Relaxed crystal structures

NaBaCr2F9 (P21/c), relaxed in r2SCAN+U:
{"group": "P2_1/c", "cell": {"a": 5.397, "b": 17.342, "c": 8.946, "beta": 125.41}, "sites": [["Na", "4e", 0.0575, 0.0395, 0.307], ["Ba", "4e", 0.1595, 0.7148, 0.9333], ["Cr", "4e", 0.3097, 0.1215, 0.0904], ["Cr", "4e", 0.4939, 0.5795, 0.7285], ["F", "4e", 0.0869, 0.5754, 0.4993], ["F", "4e", 0.1089, 0.0815, 0.558], ["F", "4e", 0.1244, 0.208, 0.9379], ["F", "4e", 0.2835, 0.1649, 0.2733], ["F", "4e", 0.3011, 0.6626, 0.3005], ["F", "4e", 0.3209, 0.0671, 0.9044], ["F", "4e", 0.3294, 0.5806, 0.8634], ["F", "4e", 0.4992, 0.0322, 0.2478], ["F", "4e", 0.4912, 0.1871, 0.7808]]}

NaCr2OF5 (Pmc21), relaxed in r2SCAN+U:
{"group": "Pmc2_1", "cell": {"a": 7.406, "b": 5.323, "c": 5.368}, "sites": [["Na", "2a", 0, 0.7521, 0.035], ["Cr", "4c", 0.2454, 0.7555, 0.498], ["O", "2a", 0, 0.8199, 0.4801], ["F", "2b", 0.5, 0.6767, 0.5162], ["F", "4c", 0.2086, 0.4526, 0.2942], ["F", "4c", 0.2865, 0.0581, 0.6914]]}

NaFe2CrOF8 (Pnma), relaxed in r2SCAN+U:
{"group": "Pbnm", "cell": {"a": 5.328, "b": 5.443, "c": 22.16}, "sites": [["Na", "4c", 0.9907, 0.0169, 0.25], ["Cr", "4b", 0, 0.5, 0], ["Fe", "8d", 0.0113, 0.473, 0.168], ["O", "4c", 0.0773, 0.4528, 0.25], ["F", "8d", 0.9164, 0.4953, 0.0833], ["F", "8d", 0.7008, 0.2685, 0.1815], ["F", "8d", 0.3166, 0.6594, 0.1521], ["F", "8d", 0.7651, 0.2355, 0.9857]]}

AgFe2CrOF8 (Pnma), relaxed in r2SCAN+U:
{"group": "Pbnm", "cell": {"a": 5.427, "b": 5.463, "c": 22.476}, "sites": [["Ag", "4c", 1.0119, 0.0092, 0.25], ["Cr", "4b", 0, 0.5, 0], ["Fe", "8d", 0.0081, 0.4872, 0.167], ["O", "4c", 0.0609, 0.4752, 0.25], ["F", "8d", 0.9267, 0.4991, 0.0826], ["F", "8d", 0.7149, 0.272, 0.1759], ["F", "8d", 0.2875, 0.701, 0.1508], ["F", "8d", 0.7535, 0.2465, 0.9881]]}

CrTcOF5 (P2/c), relaxed in r2SCAN+U:
{"group": "P2/c", "cell": {"a": 5.358, "b": 5.103, "c": 7.287, "beta": 94.87}, "sites": [["Tc", "2a", 0, 0, 0], ["Cr", "2b", 0.5, 0.5, 0], ["O", "2e", 0, 0.0876, 0.25], ["F", "2f", 0.5, 0.3862, 0.25], ["F", "4g", 0.1872, 0.326, 0.9419], ["F", "4g", 0.6748, 0.1889, 0.9384]]}

CrTcOF5 (Pc), relaxed in r2SCAN+U:
{"group": "Pc", "cell": {"a": 7.392, "b": 5.008, "c": 5.354, "beta": 94.67}, "sites": [["Tc", "2a", 0, 0.2722, 0], ["Cr", "2a", 0.5054, 0.2501, 0.0057], ["O", "2a", 0.9524, 0.5606, 0.1977], ["F", "2a", 0.0737, 0.9322, 0.8244], ["F", "2a", 0.2627, 0.3809, 0.0035], ["F", "2a", 0.7498, 0.1187, 0.0106], ["F", "2a", 0.5676, 0.5499, 0.8066], ["F", "2a", 0.4457, 0.9493, 0.2047]]}

CrTc2O2F7 (C2/c), relaxed in r2SCAN+U:
{"group": "I2/a", "cell": {"a": 22.384, "b": 5.03, "c": 5.376, "beta": 94.59}, "sites": [["Cr", "4a", 0, 0, 0], ["Tc", "8f", 0.167, 0.9773, 0.0077], ["O", "8f", 0.1829, 0.6925, 0.8075], ["F", "8f", 0.1433, 0.3149, 0.1863], ["F", "8f", 0.0803, 0.87, 0.0038], ["F", "8f", 0.0198, 0.2971, 0.7979], ["F", "4e", 0.25, 0.1306, 0]]}

CrTc2O2F7 (C2/c), relaxed in HSE06:
{"group": "I2/a", "cell": {"a": 22.802, "b": 5.196, "c": 5.395, "beta": 92.32}, "sites": [["Cr", "4a", 0, 0, 0], ["Tc", "8f", 0.164, 0.0248, 0.9982], ["O", "8f", 0.1518, 0.2949, 0.2093], ["F", "8f", 0.1818, 0.7011, 0.802], ["F", "8f", 0.0808, 0.9019, 0.0056], ["F", "8f", 0.015, 0.2754, 0.7762], ["F", "4e", 0.25, 0.104, 0]]}

NaCr2Tc4O5F13 (C2), relaxed in r2SCAN+U:
{"group": "I2", "cell": {"a": 22.827, "b": 5.287, "c": 5.401, "beta": 91.37}, "sites": [["Na", "2a", 0, 0.4928, 0], ["Cr", "4c", 0.7512, 0.0003, 0.0003], ["Tc", "4c", 0.9204, 0.9748, 0.0008], ["Tc", "4c", 0.9147, 0.5212, 0.5], ["O", "2a", 0, 0.0759, 0], ["O", "4c", 0.9275, 0.6942, 0.7929], ["O", "4c", 0.9298, 0.7845, 0.2879], ["F", "2b", 0, 0.4006, 0.5], ["F", "4c", 0.9027, 0.3023, 0.188], ["F", "4c", 0.8999, 0.195, 0.6951], ["F", "4c", 0.8308, 0.9062, 0.0029], ["F", "4c", 0.8297, 0.6009, 0.4967], ["F", "4c", 0.7654, 0.2726, 0.7713], ["F", "4c", 0.7658, 0.2303, 0.2721]]}

CrRe2O2F7 (C2/c), relaxed in r2SCAN+U:
{"group": "I2/a", "cell": {"a": 22.477, "b": 5.077, "c": 5.453, "beta": 94.29}, "sites": [["Cr", "4a", 0, 0, 0], ["Re", "8f", 0.1631, 0.022, 0.9975], ["O", "8f", 0.1492, 0.298, 0.206], ["F", "8f", 0.1874, 0.6917, 0.8117], ["F", "8f", 0.0813, 0.8679, 0.0085], ["F", "8f", 0.0194, 0.2858, 0.7871], ["F", "4e", 0.25, 0.1312, 0]]}

CrTc2O2F7 (C2/c), relaxed in r2SCAN+U:
{"group": "C2/c", "cell": {"a": 8.844, "b": 5.074, "c": 13.495, "beta": 89.16}, "sites": [["Cr", "4a", 0, 0, 0], ["Tc", "8f", 0.324, -0.0062, 0.1728], ["O", "8f", 0.302, 0.6935, 0.2477], ["F", "4e", 0, 0.6299, 0.25], ["F", "8f", 0.1615, 0.8739, 0.0815], ["F", "8f", 0.3566, 0.3142, 0.0804], ["F", "8f", 0.9784, 0.3057, 0.0815]]}

CrRuTcO3F6 (P3c1), relaxed in r2SCAN+U:
{"group": "P3c1", "cell": {"a": 5.012, "c": 13.284}, "sites": [["Cr", "2a", 0, 0, 0], ["Tc", "2b", "1/3", "2/3", 0.1824], ["Ru", "2c", "2/3", "1/3", 0.3236], ["O", "6d", 0.6238, 0.0001, 0.2507], ["F", "6d", 0.2904, 0.9587, 0.083], ["F", "6d", 0.967, 0.2955, 0.4178]]}

CrTc2O2F7 (C2), relaxed in r2SCAN+U:
{"group": "I2", "cell": {"a": 22.115, "b": 5.087, "c": 5.371, "beta": 94.81}, "sites": [["Cr", "4c", 0.7501, 0, 0.001], ["Tc", "4c", 0.9211, 0.9885, 0.9956], ["Tc", "4c", 0.9208, 0.5008, 0.5188], ["O", "2a", 0, 0.1114, 0], ["O", "2b", 0, 0.3946, 0.5], ["O", "4c", 0.9334, 0.6937, 0.8092], ["F", "4c", 0.9403, 0.827, 0.3313], ["F", "4c", 0.8965, 0.318, 0.1855], ["F", "4c", 0.8928, 0.1753, 0.6791], ["F", "4c", 0.8318, 0.8792, 0.0121], ["F", "4c", 0.8318, 0.6201, 0.504], ["F", "4c", 0.7694, 0.2939, 0.7959], ["F", "4c", 0.7697, 0.2058, 0.2968]]}
